Relaxed structures from a DFT study of the etch step *MoO2 + *O → MoO3(g) (the Mo is an adatom, and takes O from the terrace) on Mo(110) with 3.6 O per nm² on its terrace

They can include metastable forms and reference structures, such as a clean host or a free molecule. Learned potentials proposed many of the starting structures, and made any amorphous part.

A slab (Mo65O6), relaxed in r2SCAN+rVV10 with the first 32 atoms held:
71
Lattice="10.8912 0 0 -3.6304 10.2683 0 0 0 20" pbc="T T F"
Mo 0.908 1.284 6
Mo 3.63 1.284 6
Mo 6.353 1.284 6
Mo 9.076 1.284 6
Mo 0 3.851 6
Mo 2.723 3.851 6
Mo 5.446 3.851 6
Mo 8.168 3.851 6
Mo -0.908 6.418 6
Mo 1.815 6.418 6
Mo 4.538 6.418 6
Mo 7.261 6.418 6
Mo -1.815 8.985 6
Mo 0.908 8.985 6
Mo 3.63 8.985 6
Mo 6.353 8.985 6
Mo 0 0 8.223
Mo 2.723 0 8.223
Mo 5.446 0 8.223
Mo 8.168 0 8.223
Mo -0.908 2.567 8.223
Mo 1.815 2.567 8.223
Mo 4.538 2.567 8.223
Mo 7.261 2.567 8.223
Mo -1.815 5.134 8.223
Mo 0.908 5.134 8.223
Mo 3.63 5.134 8.223
Mo 6.353 5.134 8.223
Mo -2.723 7.701 8.223
Mo 0 7.701 8.223
Mo 2.723 7.701 8.223
Mo 5.446 7.701 8.223
Mo -0.035 3.823 10.426
Mo 2.743 3.841 10.414
Mo 8.151 3.856 10.416
Mo 1.822 6.417 10.43
Mo 0.886 8.995 10.425
Mo 3.651 9.014 10.422
Mo 6.366 8.964 10.433
Mo 0.921 1.273 10.465
Mo 3.644 1.301 10.451
Mo 6.345 1.289 10.454
Mo 9.073 1.277 10.471
Mo 5.461 3.857 10.472
Mo -0.92 6.423 10.517
Mo 4.545 6.426 10.489
Mo 7.265 6.428 10.493
Mo -1.807 8.989 10.483
Mo 1.843 2.528 12.647
Mo 9.934 2.643 12.579
Mo 4.451 2.654 12.588
Mo 0.971 5.041 12.565
Mo 6.504 5.095 12.644
Mo 2.682 7.781 12.566
Mo 4.564 10.228 12.574
Mo 10.772 0.005 12.669
Mo 7.295 2.604 12.669
Mo -1.686 5.08 12.727
Mo 3.655 5.116 12.69
Mo 5.347 7.726 12.725
Mo -0.821 10.194 12.669
Mo 1.785 10.258 12.651
Mo 0.024 7.657 12.757
Mo 8.037 7.816 12.786
O 6.761 0.99 13.765
O 0.431 1.595 13.77
O 6.74 6.712 13.858
O -1.359 8.661 13.87
O -0.308 5.95 14.019
O 3.871 6.776 13.997
Mo 1.802 6.384 14.348

A slab (Mo65O6), relaxed in r2SCAN+rVV10 with the first 32 atoms held:
71
Lattice="10.8912 0 0 -3.6304 10.2683 0 0 0 20" pbc="T T F"
Mo 0.908 1.284 6
Mo 3.63 1.284 6
Mo 6.353 1.284 6
Mo 9.076 1.284 6
Mo 0 3.851 6
Mo 2.723 3.851 6
Mo 5.446 3.851 6
Mo 8.168 3.851 6
Mo -0.908 6.418 6
Mo 1.815 6.418 6
Mo 4.538 6.418 6
Mo 7.261 6.418 6
Mo -1.815 8.985 6
Mo 0.908 8.985 6
Mo 3.63 8.985 6
Mo 6.353 8.985 6
Mo 0 0 8.223
Mo 2.723 0 8.223
Mo 5.446 0 8.223
Mo 8.168 0 8.223
Mo -0.908 2.567 8.223
Mo 1.815 2.567 8.223
Mo 4.538 2.567 8.223
Mo 7.261 2.567 8.223
Mo -1.815 5.134 8.223
Mo 0.908 5.134 8.223
Mo 3.63 5.134 8.223
Mo 6.353 5.134 8.223
Mo -2.723 7.701 8.223
Mo 0 7.701 8.223
Mo 2.723 7.701 8.223
Mo 5.446 7.701 8.223
Mo 2.677 3.8 10.393
Mo -0.019 3.857 10.428
Mo 5.445 3.858 10.418
Mo -0.886 6.415 10.449
Mo 4.556 6.46 10.443
Mo -1.825 8.977 10.437
Mo 3.646 8.992 10.439
Mo 0.906 1.28 10.452
Mo 3.626 1.263 10.46
Mo 6.339 1.294 10.466
Mo 9.076 1.299 10.491
Mo 8.157 3.871 10.482
Mo 1.801 6.405 10.454
Mo 7.241 6.439 10.523
Mo 0.896 8.99 10.468
Mo 6.368 9.017 10.467
Mo 3.592 5.014 12.445
Mo 1.713 2.622 12.516
Mo 5.502 0.033 12.617
Mo 8.087 0.054 12.632
Mo 7.154 2.749 12.646
Mo 9.08 5.109 12.637
Mo -2.644 7.672 12.591
Mo -0.063 7.735 12.632
Mo -0.864 2.544 12.701
Mo 4.563 2.542 12.68
Mo 0.92 5.174 12.708
Mo 2.648 7.797 12.662
Mo -3.588 10.231 12.66
Mo -0.884 10.254 12.662
Mo 6.205 5.17 12.818
Mo 5.368 7.713 12.817
O 9.5 0.896 13.789
O 4.016 0.998 13.835
O 8.594 3.544 13.83
O 6.944 8.609 13.796
O 1.37 6.744 13.944
Mo 3.678 6.32 14.37
O 5.658 6.271 14.386

A slab (Mo65O6), relaxed in r2SCAN+rVV10 with the first 32 atoms held:
71
Lattice="10.8912 0 0 -3.6304 10.2683 0 0 0 20" pbc="T T F"
Mo 0.908 1.284 6
Mo 3.63 1.284 6
Mo 6.353 1.284 6
Mo 9.076 1.284 6
Mo 0 3.851 6
Mo 2.723 3.851 6
Mo 5.446 3.851 6
Mo 8.168 3.851 6
Mo -0.908 6.418 6
Mo 1.815 6.418 6
Mo 4.538 6.418 6
Mo 7.261 6.418 6
Mo -1.815 8.985 6
Mo 0.908 8.985 6
Mo 3.63 8.985 6
Mo 6.353 8.985 6
Mo 0 0 8.223
Mo 2.723 0 8.223
Mo 5.446 0 8.223
Mo 8.168 0 8.223
Mo -0.908 2.567 8.223
Mo 1.815 2.567 8.223
Mo 4.538 2.567 8.223
Mo 7.261 2.567 8.223
Mo -1.815 5.134 8.223
Mo 0.908 5.134 8.223
Mo 3.63 5.134 8.223
Mo 6.353 5.134 8.223
Mo -2.723 7.701 8.223
Mo 0 7.701 8.223
Mo 2.723 7.701 8.223
Mo 5.446 7.701 8.223
Mo 3.629 1.26 10.45
Mo -0.026 3.824 10.426
Mo 2.746 3.836 10.432
Mo 8.159 3.876 10.417
Mo 1.818 6.418 10.442
Mo 0.9 8.996 10.415
Mo 3.668 9.019 10.429
Mo 6.375 8.962 10.432
Mo 0.921 1.262 10.475
Mo 6.341 1.299 10.474
Mo 9.068 1.291 10.471
Mo 5.44 3.845 10.483
Mo -0.918 6.41 10.481
Mo 4.547 6.417 10.503
Mo 7.262 6.402 10.458
Mo -1.819 8.966 10.483
Mo 9.925 2.615 12.566
Mo 0.927 5.02 12.562
Mo 6.487 5.053 12.636
Mo 2.725 7.812 12.558
Mo -0.804 10.138 12.645
Mo 4.592 10.206 12.575
Mo 5.444 0.018 12.659
Mo 10.839 0.016 12.695
Mo 1.837 2.558 12.658
Mo 4.44 2.607 12.666
Mo 7.383 2.568 12.689
Mo -1.781 5.189 12.705
Mo 0.102 7.655 12.7
Mo 5.414 7.685 12.704
Mo 8.083 7.739 12.663
Mo 3.576 5.174 12.792
O 6.852 0.983 13.79
O 0.399 1.691 13.773
O 5.018 4.167 13.809
O -2.273 9.316 13.819
O -0.271 6.011 14.004
O 3.967 6.881 14.001
Mo 1.842 6.423 14.34

A slab (Mo64O3), relaxed in r2SCAN+rVV10 with the first 32 atoms held:
67
Lattice="10.8912 0 0 -3.6304 10.2683 0 0 0 20" pbc="T T F"
Mo 0.908 1.284 6
Mo 3.63 1.284 6
Mo 6.353 1.284 6
Mo 9.076 1.284 6
Mo 0 3.851 6
Mo 2.723 3.851 6
Mo 5.446 3.851 6
Mo 8.168 3.851 6
Mo -0.908 6.418 6
Mo 1.815 6.418 6
Mo 4.538 6.418 6
Mo 7.261 6.418 6
Mo -1.815 8.985 6
Mo 0.908 8.985 6
Mo 3.63 8.985 6
Mo 6.353 8.985 6
Mo 0 0 8.223
Mo 2.723 0 8.223
Mo 5.446 0 8.223
Mo 8.168 0 8.223
Mo -0.908 2.567 8.223
Mo 1.815 2.567 8.223
Mo 4.538 2.567 8.223
Mo 7.261 2.567 8.223
Mo -1.815 5.134 8.223
Mo 0.908 5.134 8.223
Mo 3.63 5.134 8.223
Mo 6.353 5.134 8.223
Mo -2.723 7.701 8.223
Mo 0 7.701 8.223
Mo 2.723 7.701 8.223
Mo 5.446 7.701 8.223
Mo 2.736 3.847 10.437
Mo 8.158 3.867 10.422
Mo 7.26 6.406 10.439
Mo 0.904 8.987 10.444
Mo 6.367 8.966 10.436
Mo 0.911 1.277 10.48
Mo 3.637 1.278 10.464
Mo 6.357 1.284 10.466
Mo 9.067 1.289 10.464
Mo 0.003 3.845 10.464
Mo 5.455 3.845 10.47
Mo -0.917 6.421 10.463
Mo 1.819 6.414 10.451
Mo 4.542 6.415 10.455
Mo -1.827 8.983 10.474
Mo 3.631 8.989 10.463
Mo 4.42 2.603 12.586
Mo 9.917 2.631 12.592
Mo 0.909 5.138 12.571
Mo 3.636 5.119 12.591
Mo 6.38 5.115 12.587
Mo 9.061 5.159 12.576
Mo 0.1 7.648 12.579
Mo 2.744 7.678 12.577
Mo 5.456 7.712 12.565
Mo -0.804 10.189 12.646
Mo 4.596 10.201 12.604
Mo 5.441 -0.001 12.664
Mo 10.846 0.046 12.69
Mo 1.815 2.547 12.665
Mo 7.271 2.564 12.665
Mo -2.722 7.731 12.666
O 6.861 0.938 13.792
O 0.367 1.718 13.805
O -2.252 9.335 13.808

A slab (Mo64O3), relaxed in r2SCAN+rVV10 with the first 32 atoms held:
67
Lattice="10.8912 0 0 -3.6304 10.2683 0 0 0 20" pbc="T T F"
Mo 0.908 1.284 6
Mo 3.63 1.284 6
Mo 6.353 1.284 6
Mo 9.076 1.284 6
Mo 0 3.851 6
Mo 2.723 3.851 6
Mo 5.446 3.851 6
Mo 8.168 3.851 6
Mo -0.908 6.418 6
Mo 1.815 6.418 6
Mo 4.538 6.418 6
Mo 7.261 6.418 6
Mo -1.815 8.985 6
Mo 0.908 8.985 6
Mo 3.63 8.985 6
Mo 6.353 8.985 6
Mo 0 0 8.223
Mo 2.723 0 8.223
Mo 5.446 0 8.223
Mo 8.168 0 8.223
Mo -0.908 2.567 8.223
Mo 1.815 2.567 8.223
Mo 4.538 2.567 8.223
Mo 7.261 2.567 8.223
Mo -1.815 5.134 8.223
Mo 0.908 5.134 8.223
Mo 3.63 5.134 8.223
Mo 6.353 5.134 8.223
Mo -2.723 7.701 8.223
Mo 0 7.701 8.223
Mo 2.723 7.701 8.223
Mo 5.446 7.701 8.223
Mo 0.921 1.274 10.422
Mo 6.366 1.282 10.417
Mo -0.903 6.406 10.417
Mo 4.557 6.404 10.407
Mo 3.631 1.277 10.478
Mo 9.087 1.278 10.468
Mo 0.009 3.842 10.468
Mo 2.721 3.848 10.464
Mo 8.171 3.849 10.453
Mo 5.445 3.855 10.473
Mo 1.812 6.413 10.475
Mo 7.256 6.416 10.473
Mo -1.809 8.987 10.478
Mo 0.908 8.985 10.463
Mo 3.634 8.989 10.475
Mo 6.355 8.987 10.464
Mo 2.849 7.612 12.533
Mo 8.102 0.032 12.619
Mo 2.65 0.052 12.625
Mo 4.667 2.488 12.557
Mo 7.287 2.538 12.596
Mo -0.899 2.561 12.565
Mo -1.779 5.119 12.596
Mo 0.855 5.186 12.619
Mo 6.327 5.153 12.588
Mo -2.606 7.606 12.557
Mo 0.02 0.01 12.665
Mo 5.438 0.008 12.691
Mo 1.812 2.545 12.665
Mo 3.642 5.143 12.679
Mo -0.009 7.706 12.691
Mo 5.441 7.688 12.679
O 2.27 4.175 13.788
O 0.478 9.288 13.821
O 5.897 9.304 13.788

A slab (Mo64O3), relaxed in r2SCAN+rVV10 with the first 32 atoms held:
67
Lattice="10.8912 0 0 -3.6304 10.2683 0 0 0 20" pbc="T T F"
Mo 0.908 1.284 6
Mo 3.63 1.284 6
Mo 6.353 1.284 6
Mo 9.076 1.284 6
Mo 0 3.851 6
Mo 2.723 3.851 6
Mo 5.446 3.851 6
Mo 8.168 3.851 6
Mo -0.908 6.418 6
Mo 1.815 6.418 6
Mo 4.538 6.418 6
Mo 7.261 6.418 6
Mo -1.815 8.985 6
Mo 0.908 8.985 6
Mo 3.63 8.985 6
Mo 6.353 8.985 6
Mo 0 0 8.223
Mo 2.723 0 8.223
Mo 5.446 0 8.223
Mo 8.168 0 8.223
Mo -0.908 2.567 8.223
Mo 1.815 2.567 8.223
Mo 4.538 2.567 8.223
Mo 7.261 2.567 8.223
Mo -1.815 5.134 8.223
Mo 0.908 5.134 8.223
Mo 3.63 5.134 8.223
Mo 6.353 5.134 8.223
Mo -2.723 7.701 8.223
Mo 0 7.701 8.223
Mo 2.723 7.701 8.223
Mo 5.446 7.701 8.223
Mo 5.462 3.839 10.423
Mo -0.004 3.863 10.418
Mo -1.797 8.972 10.411
Mo 3.618 8.984 10.419
Mo 0.911 1.28 10.471
Mo 3.629 1.283 10.464
Mo 6.36 1.28 10.48
Mo 9.08 1.28 10.463
Mo 2.728 3.848 10.465
Mo 8.175 3.845 10.479
Mo -0.913 6.426 10.473
Mo 1.813 6.42 10.452
Mo 4.542 6.413 10.466
Mo 7.261 6.418 10.463
Mo 0.898 8.987 10.473
Mo 6.357 8.982 10.472
Mo 1.768 2.628 12.598
Mo 7.146 2.648 12.602
Mo -1.709 5.026 12.587
Mo 0.914 5.12 12.595
Mo 3.617 5.144 12.554
Mo -0.039 7.728 12.59
Mo 2.738 7.701 12.595
Mo 5.373 7.726 12.599
Mo -3.546 10.208 12.581
Mo 1.952 10.204 12.587
Mo -0.888 2.551 12.677
Mo 4.555 2.58 12.666
Mo 6.346 5.114 12.665
Mo -2.72 7.715 12.663
Mo -0.919 10.261 12.664
Mo 4.56 10.254 12.678
O 9.579 0.928 13.8
O 3.15 1.628 13.78
O 6.778 6.755 13.78

A slab (Mo65O6), relaxed in r2SCAN+rVV10 with the first 32 atoms held:
71
Lattice="10.8912 0 0 -3.6304 10.2683 0 0 0 20" pbc="T T F"
Mo 0.908 1.284 6
Mo 3.63 1.284 6
Mo 6.353 1.284 6
Mo 9.076 1.284 6
Mo 0 3.851 6
Mo 2.723 3.851 6
Mo 5.446 3.851 6
Mo 8.168 3.851 6
Mo -0.908 6.418 6
Mo 1.815 6.418 6
Mo 4.538 6.418 6
Mo 7.261 6.418 6
Mo -1.815 8.985 6
Mo 0.908 8.985 6
Mo 3.63 8.985 6
Mo 6.353 8.985 6
Mo 0 0 8.223
Mo 2.723 0 8.223
Mo 5.446 0 8.223
Mo 8.168 0 8.223
Mo -0.908 2.567 8.223
Mo 1.815 2.567 8.223
Mo 4.538 2.567 8.223
Mo 7.261 2.567 8.223
Mo -1.815 5.134 8.223
Mo 0.908 5.134 8.223
Mo 3.63 5.134 8.223
Mo 6.353 5.134 8.223
Mo -2.723 7.701 8.223
Mo 0 7.701 8.223
Mo 2.723 7.701 8.223
Mo 5.446 7.701 8.223
Mo 9.08 1.281 10.446
Mo 0.018 3.813 10.398
Mo 5.438 3.856 10.413
Mo 1.804 6.426 10.432
Mo -1.824 8.991 10.435
Mo 3.672 8.98 10.398
Mo 0.914 1.275 10.471
Mo 3.615 1.286 10.479
Mo 6.356 1.282 10.462
Mo 2.733 3.842 10.503
Mo 8.171 3.849 10.462
Mo -0.926 6.425 10.453
Mo 4.549 6.411 10.502
Mo 7.254 6.431 10.478
Mo 0.894 9 10.453
Mo 6.363 8.981 10.471
Mo 0.849 5.167 12.546
Mo 2.672 7.746 12.546
Mo -0.869 2.584 12.644
Mo 7.229 2.589 12.574
Mo -1.753 5.097 12.584
Mo -3.526 10.194 12.599
Mo 1.871 10.222 12.584
Mo 4.536 10.226 12.644
Mo 2.707 0.037 12.658
Mo 4.644 2.543 12.669
Mo 1.723 2.696 12.737
Mo 3.814 5.005 12.721
Mo 6.412 5.042 12.668
Mo 5.293 7.745 12.738
Mo 8.128 7.704 12.658
Mo -0.077 7.756 12.74
O 4.108 0.945 13.799
O 8.663 1.576 13.752
O 7.74 6.081 13.799
O 2.195 4.408 13.993
O 3.837 6.73 13.993
Mo 1.683 6.511 14.442
O 0.228 7.539 14.786

A slab (Mo65O6), relaxed in r2SCAN+rVV10 with the first 32 atoms held:
71
Lattice="10.8912 0 0 -3.6304 10.2683 0 0 0 20" pbc="T T F"
Mo 0.908 1.284 6
Mo 3.63 1.284 6
Mo 6.353 1.284 6
Mo 9.076 1.284 6
Mo 0 3.851 6
Mo 2.723 3.851 6
Mo 5.446 3.851 6
Mo 8.168 3.851 6
Mo -0.908 6.418 6
Mo 1.815 6.418 6
Mo 4.538 6.418 6
Mo 7.261 6.418 6
Mo -1.815 8.985 6
Mo 0.908 8.985 6
Mo 3.63 8.985 6
Mo 6.353 8.985 6
Mo 0 0 8.223
Mo 2.723 0 8.223
Mo 5.446 0 8.223
Mo 8.168 0 8.223
Mo -0.908 2.567 8.223
Mo 1.815 2.567 8.223
Mo 4.538 2.567 8.223
Mo 7.261 2.567 8.223
Mo -1.815 5.134 8.223
Mo 0.908 5.134 8.223
Mo 3.63 5.134 8.223
Mo 6.353 5.134 8.223
Mo -2.723 7.701 8.223
Mo 0 7.701 8.223
Mo 2.723 7.701 8.223
Mo 5.446 7.701 8.223
Mo 2.687 3.85 10.395
Mo 8.159 3.854 10.426
Mo 4.546 6.409 10.434
Mo 0.901 8.985 10.413
Mo 6.338 9.026 10.397
Mo 0.902 1.29 10.452
Mo 3.623 1.289 10.467
Mo 6.362 1.284 10.48
Mo 9.066 1.299 10.465
Mo 5.454 3.84 10.461
Mo -0.008 3.86 10.473
Mo -0.9 6.399 10.475
Mo 1.808 6.423 10.495
Mo 7.28 6.403 10.458
Mo -1.819 8.99 10.469
Mo 3.62 8.999 10.497
Mo 3.661 5.098 12.546
Mo 5.506 7.683 12.549
Mo 8.082 7.746 12.545
Mo 1.818 2.596 12.649
Mo 4.458 2.628 12.591
Mo 9.849 2.619 12.564
Mo -0.886 10.225 12.597
Mo 5.312 0.035 12.679
Mo 10.848 0.003 12.66
Mo 7.251 2.532 12.662
Mo -1.767 5.126 12.693
Mo 1 5.117 12.72
Mo -0.032 7.76 12.668
Mo 2.547 7.85 12.711
Mo 4.613 10.153 12.726
Mo 6.458 5.101 12.77
O 1.31 0.987 13.771
O 5.862 1.624 13.808
O -0.473 6.175 13.832
O 2.562 6.152 13.995
O 4.154 8.467 13.978
Mo 4.67 6.358 14.445
O 6.09 5.292 14.813

A slab (Mo65O6), relaxed in r2SCAN+rVV10 with the first 32 atoms held:
71
Lattice="10.8912 0 0 -3.6304 10.2683 0 0 0 20" pbc="T T F"
Mo 0.908 1.284 6
Mo 3.63 1.284 6
Mo 6.353 1.284 6
Mo 9.076 1.284 6
Mo 0 3.851 6
Mo 2.723 3.851 6
Mo 5.446 3.851 6
Mo 8.168 3.851 6
Mo -0.908 6.418 6
Mo 1.815 6.418 6
Mo 4.538 6.418 6
Mo 7.261 6.418 6
Mo -1.815 8.985 6
Mo 0.908 8.985 6
Mo 3.63 8.985 6
Mo 6.353 8.985 6
Mo 0 0 8.223
Mo 2.723 0 8.223
Mo 5.446 0 8.223
Mo 8.168 0 8.223
Mo -0.908 2.567 8.223
Mo 1.815 2.567 8.223
Mo 4.538 2.567 8.223
Mo 7.261 2.567 8.223
Mo -1.815 5.134 8.223
Mo 0.908 5.134 8.223
Mo 3.63 5.134 8.223
Mo 6.353 5.134 8.223
Mo -2.723 7.701 8.223
Mo 0 7.701 8.223
Mo 2.723 7.701 8.223
Mo 5.446 7.701 8.223
Mo 2.72 3.83 10.393
Mo 8.193 3.833 10.422
Mo 4.531 6.423 10.433
Mo 0.923 8.974 10.425
Mo 6.372 8.994 10.393
Mo 0.918 1.276 10.454
Mo 3.64 1.269 10.459
Mo 6.336 1.278 10.475
Mo 9.084 1.271 10.476
Mo 0.014 3.847 10.476
Mo 5.452 3.839 10.487
Mo -0.908 6.436 10.475
Mo 1.798 6.436 10.467
Mo 7.273 6.416 10.487
Mo -1.798 8.98 10.459
Mo 3.608 8.995 10.467
Mo 3.571 5.154 12.547
Mo 5.407 7.75 12.547
Mo 1.88 2.573 12.642
Mo 9.925 2.609 12.611
Mo 0.999 5.048 12.591
Mo -0.848 10.226 12.579
Mo 4.649 10.211 12.591
Mo 7.277 10.206 12.642
Mo 5.415 0.046 12.679
Mo 7.354 2.545 12.671
Mo 4.523 2.663 12.695
Mo 6.531 5.009 12.692
Mo -1.763 5.053 12.671
Mo -0.054 7.715 12.679
Mo 8.072 7.684 12.695
Mo 2.619 7.775 12.781
O 1.318 0.993 13.762
O 5.981 1.629 13.817
O -1.358 6.654 13.817
O 4.938 4.435 13.973
O 6.54 6.702 13.973
Mo 4.427 6.496 14.456
O 2.989 7.514 14.843
